Relaxed structures from a DFT study of H2S adsorbed on bare TiN(100)

They can include metastable forms and reference structures, such as a clean host or a free molecule. Learned potentials proposed many of the starting structures, and made any amorphous part.

A slab (H2N52STi52), relaxed in r2SCAN+rVV10 with the first 52 atoms held:
107
Lattice="10.77 0 0 0 10.77 0 0 0 23" pbc="T T F"
N 0 0 5
Ti 2.071 0.414 5
N 4.142 0.828 5
Ti 6.213 1.243 5
N 8.285 1.657 5
Ti 10.356 2.071 5
N 1.657 2.485 5
Ti 3.728 2.9 5
N 5.799 3.314 5
Ti 7.87 3.728 5
N 9.941 4.142 5
Ti 1.243 4.557 5
N 3.314 4.971 5
Ti 5.385 5.385 5
N 7.456 5.799 5
Ti 9.527 6.213 5
N 0.828 6.628 5
Ti 2.9 7.042 5
N 4.971 7.456 5
Ti 7.042 7.87 5
N 9.113 8.285 5
Ti 0.414 8.699 5
N 2.485 9.113 5
Ti 4.557 9.527 5
N 6.628 9.941 5
Ti 8.699 10.356 5
Ti 0 0 7.112
N 2.071 0.414 7.112
Ti 4.142 0.828 7.112
N 6.213 1.243 7.112
Ti 8.285 1.657 7.112
N 10.356 2.071 7.112
Ti 1.657 2.485 7.112
N 3.728 2.9 7.112
Ti 5.799 3.314 7.112
N 7.87 3.728 7.112
Ti 9.941 4.142 7.112
N 1.243 4.557 7.112
Ti 3.314 4.971 7.112
N 5.385 5.385 7.112
Ti 7.456 5.799 7.112
N 9.527 6.213 7.112
Ti 0.828 6.628 7.112
N 2.9 7.042 7.112
Ti 4.971 7.456 7.112
N 7.042 7.87 7.112
Ti 9.113 8.285 7.112
N 0.414 8.699 7.112
Ti 2.485 9.113 7.112
N 4.557 9.527 7.112
Ti 6.628 9.941 7.112
N 8.699 10.356 7.112
Ti 2.071 0.413 9.221
N 4.142 0.828 9.238
Ti 6.214 1.244 9.22
N 8.286 1.654 9.24
Ti 10.356 2.068 9.218
N 1.656 2.485 9.238
Ti 3.728 2.899 9.22
N 5.8 3.314 9.238
Ti 7.87 3.73 9.218
N 9.941 4.144 9.241
Ti 1.243 4.556 9.22
N 3.314 4.971 9.238
Ti 5.384 5.385 9.221
N 7.456 5.8 9.24
Ti 9.525 6.229 9.232
N 0.827 6.628 9.239
Ti 2.897 7.042 9.217
N 4.973 7.457 9.241
Ti 7.057 7.873 9.232
N 9.113 8.284 9.234
Ti 0.398 8.697 9.233
N 2.483 9.112 9.24
Ti 4.559 9.528 9.218
N 6.629 9.941 9.239
Ti 8.702 10.34 9.233
N 0 10.769 9.24
Ti 0.004 0.006 11.23
Ti 4.14 0.828 11.228
Ti 8.286 1.658 11.228
Ti 1.657 2.488 11.229
Ti 5.8 3.312 11.228
Ti 9.941 4.139 11.228
Ti 3.316 4.971 11.228
Ti 7.454 5.795 11.228
Ti 0.835 6.623 11.227
Ti 4.968 7.457 11.228
Ti 2.487 9.113 11.228
Ti 6.621 9.946 11.227
Ti 9.113 8.285 11.295
N 2.072 0.416 11.382
N 6.212 1.244 11.382
N 10.357 2.072 11.383
N 3.728 2.9 11.383
N 7.869 3.728 11.384
N 1.244 4.555 11.383
N 5.384 5.384 11.383
N 9.531 6.202 11.38
N 2.901 7.041 11.383
N 7.03 7.868 11.38
N 0.427 8.702 11.381
N 4.556 9.529 11.384
N 8.695 10.369 11.381
S 9.178 8.379 13.994
H 9.523 7.105 14.264
H 7.882 8.134 14.271

A slab (H2N52STi52), relaxed in r2SCAN+rVV10 with the first 52 atoms held:
107
Lattice="10.77 0 0 0 10.77 0 0 0 23" pbc="T T F"
N 0 0 5
Ti 2.071 0.414 5
N 4.142 0.828 5
Ti 6.213 1.243 5
N 8.285 1.657 5
Ti 10.356 2.071 5
N 1.657 2.485 5
Ti 3.728 2.9 5
N 5.799 3.314 5
Ti 7.87 3.728 5
N 9.941 4.142 5
Ti 1.243 4.557 5
N 3.314 4.971 5
Ti 5.385 5.385 5
N 7.456 5.799 5
Ti 9.527 6.213 5
N 0.828 6.628 5
Ti 2.9 7.042 5
N 4.971 7.456 5
Ti 7.042 7.87 5
N 9.113 8.285 5
Ti 0.414 8.699 5
N 2.485 9.113 5
Ti 4.557 9.527 5
N 6.628 9.941 5
Ti 8.699 10.356 5
Ti 0 0 7.112
N 2.071 0.414 7.112
Ti 4.142 0.828 7.112
N 6.213 1.243 7.112
Ti 8.285 1.657 7.112
N 10.356 2.071 7.112
Ti 1.657 2.485 7.112
N 3.728 2.9 7.112
Ti 5.799 3.314 7.112
N 7.87 3.728 7.112
Ti 9.941 4.142 7.112
N 1.243 4.557 7.112
Ti 3.314 4.971 7.112
N 5.385 5.385 7.112
Ti 7.456 5.799 7.112
N 9.527 6.213 7.112
Ti 0.828 6.628 7.112
N 2.9 7.042 7.112
Ti 4.971 7.456 7.112
N 7.042 7.87 7.112
Ti 9.113 8.285 7.112
N 0.414 8.699 7.112
Ti 2.485 9.113 7.112
N 4.557 9.527 7.112
Ti 6.628 9.941 7.112
N 8.699 10.356 7.112
Ti 2.072 0.414 9.22
N 4.143 0.828 9.238
Ti 6.214 1.242 9.22
N 8.285 1.654 9.24
Ti 10.356 2.069 9.217
N 1.656 2.485 9.238
Ti 3.728 2.9 9.22
N 5.8 3.314 9.238
Ti 7.87 3.73 9.218
N 9.941 4.145 9.241
Ti 1.243 4.556 9.22
N 3.314 4.972 9.238
Ti 5.384 5.385 9.22
N 7.456 5.8 9.24
Ti 9.525 6.229 9.232
N 0.827 6.628 9.24
Ti 2.897 7.042 9.218
N 4.973 7.457 9.24
Ti 7.058 7.873 9.233
N 9.114 8.284 9.234
Ti 0.399 8.696 9.232
N 2.483 9.112 9.241
Ti 4.56 9.527 9.218
N 6.629 9.941 9.239
Ti 8.701 10.34 9.233
N 0 10.769 9.239
Ti 0.004 0.007 11.227
Ti 4.14 0.828 11.229
Ti 8.285 1.658 11.228
Ti 1.657 2.488 11.228
Ti 5.799 3.312 11.228
Ti 9.941 4.14 11.228
Ti 3.316 4.971 11.228
Ti 7.452 5.793 11.227
Ti 0.832 6.625 11.228
Ti 4.97 7.457 11.228
Ti 2.488 9.113 11.228
Ti 6.622 9.945 11.23
Ti 9.112 8.284 11.294
N 2.072 0.416 11.383
N 6.212 1.244 11.382
N 10.357 2.072 11.383
N 3.728 2.9 11.383
N 7.869 3.727 11.384
N 1.244 4.556 11.383
N 5.383 5.384 11.382
N 9.53 6.202 11.38
N 2.9 7.041 11.384
N 7.029 7.867 11.38
N 0.426 8.702 11.38
N 4.555 9.528 11.383
N 8.696 10.369 11.381
S 9.018 8.346 13.992
H 9.251 7.049 14.268
H 10.293 8.682 14.267

A slab (H2N52STi52), relaxed in r2SCAN+rVV10 with the first 52 atoms held:
107
Lattice="10.77 0 0 0 10.77 0 0 0 23" pbc="T T F"
N 0 0 5
Ti 2.071 0.414 5
N 4.142 0.828 5
Ti 6.213 1.243 5
N 8.285 1.657 5
Ti 10.356 2.071 5
N 1.657 2.485 5
Ti 3.728 2.9 5
N 5.799 3.314 5
Ti 7.87 3.728 5
N 9.941 4.142 5
Ti 1.243 4.557 5
N 3.314 4.971 5
Ti 5.385 5.385 5
N 7.456 5.799 5
Ti 9.527 6.213 5
N 0.828 6.628 5
Ti 2.9 7.042 5
N 4.971 7.456 5
Ti 7.042 7.87 5
N 9.113 8.285 5
Ti 0.414 8.699 5
N 2.485 9.113 5
Ti 4.557 9.527 5
N 6.628 9.941 5
Ti 8.699 10.356 5
Ti 0 0 7.112
N 2.071 0.414 7.112
Ti 4.142 0.828 7.112
N 6.213 1.243 7.112
Ti 8.285 1.657 7.112
N 10.356 2.071 7.112
Ti 1.657 2.485 7.112
N 3.728 2.9 7.112
Ti 5.799 3.314 7.112
N 7.87 3.728 7.112
Ti 9.941 4.142 7.112
N 1.243 4.557 7.112
Ti 3.314 4.971 7.112
N 5.385 5.385 7.112
Ti 7.456 5.799 7.112
N 9.527 6.213 7.112
Ti 0.828 6.628 7.112
N 2.9 7.042 7.112
Ti 4.971 7.456 7.112
N 7.042 7.87 7.112
Ti 9.113 8.285 7.112
N 0.414 8.699 7.112
Ti 2.485 9.113 7.112
N 4.557 9.527 7.112
Ti 6.628 9.941 7.112
N 8.699 10.356 7.112
N 0 0 9.233
Ti 2.056 0.412 9.232
N 4.14 0.827 9.241
Ti 6.216 1.243 9.217
N 8.286 1.657 9.239
Ti 10.359 2.056 9.231
N 1.657 2.484 9.239
Ti 3.729 2.9 9.22
N 5.799 3.313 9.238
Ti 7.87 3.729 9.22
N 9.942 4.14 9.241
Ti 1.243 4.554 9.218
N 3.313 4.971 9.238
Ti 5.385 5.385 9.22
N 7.457 5.8 9.238
Ti 9.527 6.217 9.218
N 0.828 6.63 9.24
Ti 2.899 7.041 9.22
N 4.971 7.457 9.238
Ti 7.042 7.871 9.221
N 9.113 8.286 9.239
Ti 0.411 8.714 9.233
N 2.484 9.113 9.239
Ti 4.555 9.527 9.218
N 6.631 9.942 9.239
Ti 8.715 10.358 9.233
Ti 4.145 0.828 11.228
Ti 8.278 1.662 11.227
Ti 1.66 2.49 11.228
Ti 5.797 3.314 11.228
Ti 9.942 4.145 11.228
Ti 3.313 4.973 11.228
Ti 7.457 5.797 11.229
Ti 0.827 6.627 11.228
Ti 4.973 7.456 11.228
Ti 9.11 8.279 11.23
Ti 2.492 9.108 11.227
Ti 6.627 9.942 11.229
Ti 0 -0.001 11.293
N 2.083 0.417 11.379
N 6.212 1.244 11.383
N 10.352 2.083 11.379
N 3.729 2.901 11.383
N 7.869 3.729 11.383
N 1.244 4.557 11.384
N 5.385 5.385 11.383
N 9.526 6.212 11.383
N 2.901 7.041 11.383
N 7.041 7.869 11.382
N 0.418 8.686 11.381
N 4.557 9.526 11.384
N 8.686 10.353 11.382
S 10.712 10.68 13.995
H 1.243 0.133 14.261
H 10.39 1.191 14.26

A slab (H2N52STi52), relaxed in rev-vdW-DF2 with the first 52 atoms held:
107
Lattice="10.7851 0 0 0 10.7851 0 0 0 23.0322" pbc="T T F"
N 0 0 5.007
Ti 2.074 0.415 5.007
N 4.148 0.829 5.007
Ti 6.222 1.245 5.007
N 8.297 1.659 5.007
Ti 10.37 2.074 5.007
N 1.659 2.489 5.007
Ti 3.733 2.904 5.007
N 5.807 3.319 5.007
Ti 7.881 3.733 5.007
N 9.955 4.148 5.007
Ti 1.245 4.563 5.007
N 3.319 4.978 5.007
Ti 5.393 5.393 5.007
N 7.466 5.807 5.007
Ti 9.54 6.222 5.007
N 0.829 6.637 5.007
Ti 2.904 7.052 5.007
N 4.978 7.466 5.007
Ti 7.052 7.881 5.007
N 9.126 8.297 5.007
Ti 0.415 8.711 5.007
N 2.489 9.126 5.007
Ti 4.563 9.54 5.007
N 6.637 9.955 5.007
Ti 8.711 10.37 5.007
Ti 0 0 7.122
N 2.074 0.415 7.122
Ti 4.148 0.829 7.122
N 6.222 1.245 7.122
Ti 8.297 1.659 7.122
N 10.37 2.074 7.122
Ti 1.659 2.489 7.122
N 3.733 2.904 7.122
Ti 5.807 3.319 7.122
N 7.881 3.733 7.122
Ti 9.955 4.148 7.122
N 1.245 4.563 7.122
Ti 3.319 4.978 7.122
N 5.393 5.393 7.122
Ti 7.466 5.807 7.122
N 9.54 6.222 7.122
Ti 0.829 6.637 7.122
N 2.904 7.052 7.122
Ti 4.978 7.466 7.122
N 7.052 7.881 7.122
Ti 9.126 8.297 7.122
N 0.415 8.711 7.122
Ti 2.489 9.126 7.122
N 4.563 9.54 7.122
Ti 6.637 9.955 7.122
N 8.711 10.37 7.122
Ti 2.076 0.415 9.227
Ti 6.225 1.228 9.242
Ti 10.37 2.074 9.23
Ti 3.734 2.905 9.229
Ti 7.881 3.73 9.227
Ti 1.245 4.563 9.229
Ti 5.393 5.395 9.227
Ti 9.54 6.221 9.229
Ti 2.903 7.052 9.23
Ti 7.049 7.897 9.241
Ti 0.413 8.711 9.226
Ti 4.578 9.543 9.241
N 6.636 9.955 9.245
Ti 8.695 10.368 9.243
N 10.782 -0.001 9.253
N 4.149 0.83 9.253
N 8.296 1.658 9.253
N 1.659 2.488 9.252
N 5.808 3.316 9.253
N 9.955 4.148 9.252
N 3.319 4.978 9.252
N 7.466 5.81 9.254
N 0.83 6.638 9.252
N 4.978 7.468 9.253
N 9.125 8.296 9.253
N 2.492 9.127 9.254
Ti 0.001 0 11.243
Ti 4.141 0.834 11.242
Ti 8.3 1.665 11.244
Ti 1.657 2.489 11.243
Ti 5.808 3.32 11.243
Ti 9.955 4.15 11.243
Ti 3.319 4.976 11.243
Ti 7.466 5.805 11.243
Ti 0.832 6.637 11.243
Ti 4.975 7.463 11.243
Ti 9.133 8.291 11.242
Ti 2.487 9.127 11.243
Ti 6.637 9.956 11.306
N 2.073 0.416 11.398
N 6.219 1.257 11.395
N 10.371 2.075 11.396
N 3.732 2.905 11.396
N 7.882 3.734 11.397
N 1.245 4.563 11.397
N 5.391 5.392 11.398
N 9.542 6.221 11.397
N 2.903 7.051 11.397
N 7.055 7.871 11.394
N 0.415 8.71 11.397
N 4.552 9.539 11.395
N 8.724 10.373 11.396
S 6.715 10.082 14.001
H 7.048 8.8 14.306
H 5.408 9.864 14.306

A slab (H2N52STi52), relaxed in vdW-DF2 with the first 52 atoms held:
107
Lattice="11.0371 0 0 0 11.0371 0 0 0 23.5704" pbc="T T F"
N 0 0 5.124
Ti 2.122 0.424 5.124
N 4.245 0.849 5.124
Ti 6.367 1.274 5.124
N 8.491 1.698 5.124
Ti 10.613 2.122 5.124
N 1.698 2.547 5.124
Ti 3.821 2.972 5.124
N 5.943 3.396 5.124
Ti 8.065 3.821 5.124
N 10.188 4.245 5.124
Ti 1.274 4.67 5.124
N 3.396 5.094 5.124
Ti 5.519 5.519 5.124
N 7.641 5.943 5.124
Ti 9.763 6.367 5.124
N 0.849 6.792 5.124
Ti 2.972 7.217 5.124
N 5.094 7.641 5.124
Ti 7.217 8.065 5.124
N 9.339 8.491 5.124
Ti 0.424 8.915 5.124
N 2.547 9.339 5.124
Ti 4.67 9.763 5.124
N 6.792 10.188 5.124
Ti 8.915 10.613 5.124
Ti 0 0 7.288
N 2.122 0.424 7.288
Ti 4.245 0.849 7.288
N 6.367 1.274 7.288
Ti 8.491 1.698 7.288
N 10.613 2.122 7.288
Ti 1.698 2.547 7.288
N 3.821 2.972 7.288
Ti 5.943 3.396 7.288
N 8.065 3.821 7.288
Ti 10.188 4.245 7.288
N 1.274 4.67 7.288
Ti 3.396 5.094 7.288
N 5.519 5.519 7.288
Ti 7.641 5.943 7.288
N 9.763 6.367 7.288
Ti 0.849 6.792 7.288
N 2.972 7.217 7.288
Ti 5.094 7.641 7.288
N 7.217 8.065 7.288
Ti 9.339 8.491 7.288
N 0.424 8.915 7.288
Ti 2.547 9.339 7.288
N 4.67 9.763 7.288
Ti 6.792 10.188 7.288
N 8.915 10.613 7.288
Ti 2.125 0.424 9.444
Ti 10.613 2.122 9.447
Ti 3.821 2.973 9.447
Ti 8.065 3.817 9.445
Ti 1.274 4.67 9.447
Ti 5.519 5.521 9.445
Ti 9.763 6.366 9.447
Ti 2.971 7.217 9.447
Ti 0.422 8.915 9.444
N 11.034 -0.001 9.481
N 4.246 0.849 9.48
Ti 6.371 1.254 9.463
N 8.49 1.697 9.479
N 1.698 2.546 9.478
N 5.944 3.393 9.481
N 10.187 4.245 9.478
N 3.397 5.094 9.478
N 7.64 5.945 9.482
N 0.849 6.793 9.478
N 5.094 7.642 9.48
Ti 7.213 8.085 9.463
N 9.338 8.49 9.48
N 2.55 9.34 9.482
Ti 4.689 9.766 9.462
N 6.792 10.188 9.472
Ti 8.895 10.61 9.464
Ti 0.001 -0.001 11.514
Ti 4.235 0.856 11.512
Ti 8.496 1.707 11.514
Ti 1.693 2.547 11.514
Ti 5.945 3.397 11.514
Ti 10.188 4.25 11.514
Ti 3.397 5.09 11.514
Ti 7.639 5.942 11.514
Ti 0.854 6.792 11.514
Ti 5.089 7.634 11.513
Ti 9.349 8.483 11.512
Ti 2.546 9.34 11.514
Ti 6.791 10.187 11.582
N 2.121 0.426 11.653
N 6.364 1.287 11.652
N 10.614 2.124 11.652
N 3.819 2.973 11.652
N 8.067 3.822 11.653
N 1.274 4.67 11.651
N 5.517 5.518 11.653
N 9.766 6.366 11.652
N 2.971 7.215 11.652
N 7.22 8.054 11.651
N 0.426 8.913 11.653
N 4.658 9.761 11.651
N 8.928 10.616 11.652
S 6.875 10.309 14.399
H 7.217 9.038 14.713
H 5.576 10.099 14.717

A slab (H2N52STi52), relaxed in RPBE with the first 52 atoms held:
107
Lattice="10.896 0 0 0 10.896 0 0 0 23.2691" pbc="T T F"
N 0 0 5.058
Ti 2.095 0.419 5.058
N 4.191 0.838 5.058
Ti 6.286 1.258 5.058
N 8.382 1.676 5.058
Ti 10.477 2.095 5.058
N 1.676 2.514 5.058
Ti 3.772 2.934 5.058
N 5.867 3.353 5.058
Ti 7.962 3.772 5.058
N 10.057 4.191 5.058
Ti 1.258 4.61 5.058
N 3.353 5.029 5.058
Ti 5.448 5.448 5.058
N 7.543 5.867 5.058
Ti 9.639 6.286 5.058
N 0.838 6.706 5.058
Ti 2.934 7.124 5.058
N 5.029 7.543 5.058
Ti 7.124 7.962 5.058
N 9.22 8.382 5.058
Ti 0.419 8.801 5.058
N 2.514 9.22 5.058
Ti 4.61 9.639 5.058
N 6.706 10.057 5.058
Ti 8.801 10.477 5.058
Ti 0 0 7.195
N 2.095 0.419 7.195
Ti 4.191 0.838 7.195
N 6.286 1.258 7.195
Ti 8.382 1.676 7.195
N 10.477 2.095 7.195
Ti 1.676 2.514 7.195
N 3.772 2.934 7.195
Ti 5.867 3.353 7.195
N 7.962 3.772 7.195
Ti 10.057 4.191 7.195
N 1.258 4.61 7.195
Ti 3.353 5.029 7.195
N 5.448 5.448 7.195
Ti 7.543 5.867 7.195
N 9.639 6.286 7.195
Ti 0.838 6.706 7.195
N 2.934 7.124 7.195
Ti 5.029 7.543 7.195
N 7.124 7.962 7.195
Ti 9.22 8.382 7.195
N 0.419 8.801 7.195
Ti 2.514 9.22 7.195
N 4.61 9.639 7.195
Ti 6.706 10.057 7.195
N 8.801 10.477 7.195
N 10.894 -0.001 9.345
Ti 2.097 0.419 9.326
N 4.192 0.838 9.345
Ti 6.289 1.243 9.339
N 8.381 1.675 9.345
Ti 10.477 2.095 9.328
N 1.676 2.514 9.344
Ti 3.772 2.934 9.328
N 5.868 3.35 9.345
Ti 7.962 3.769 9.326
N 10.057 4.191 9.344
Ti 1.257 4.61 9.328
N 3.353 5.029 9.344
Ti 5.448 5.45 9.327
N 7.543 5.869 9.345
Ti 9.639 6.285 9.328
N 0.838 6.706 9.344
Ti 2.933 7.125 9.328
N 5.029 7.545 9.345
Ti 7.122 7.976 9.339
N 9.218 8.382 9.345
Ti 0.417 8.801 9.326
N 2.517 9.22 9.345
Ti 4.623 9.641 9.339
Ti 8.787 10.475 9.34
N 6.705 10.057 9.351
Ti 0.001 0 11.349
Ti 4.184 0.843 11.348
Ti 1.674 2.514 11.349
Ti 5.868 3.354 11.348
Ti 10.058 4.193 11.35
Ti 3.353 5.027 11.35
Ti 7.543 5.865 11.348
Ti 0.841 6.705 11.349
Ti 5.026 7.539 11.35
Ti 9.227 8.377 11.348
Ti 2.512 9.22 11.348
Ti 8.385 1.682 11.351
Ti 6.705 10.057 11.415
N 2.095 0.42 11.523
N 6.283 1.27 11.519
N 10.478 2.097 11.521
N 3.77 2.935 11.522
N 7.963 3.773 11.522
N 1.257 4.61 11.522
N 5.447 5.448 11.523
N 9.64 6.285 11.523
N 2.932 7.123 11.523
N 7.127 7.951 11.519
N 0.42 8.8 11.523
N 4.599 9.636 11.519
N 8.813 10.48 11.519
S 6.793 10.188 14.342
H 7.157 8.921 14.653
H 5.5 9.938 14.659
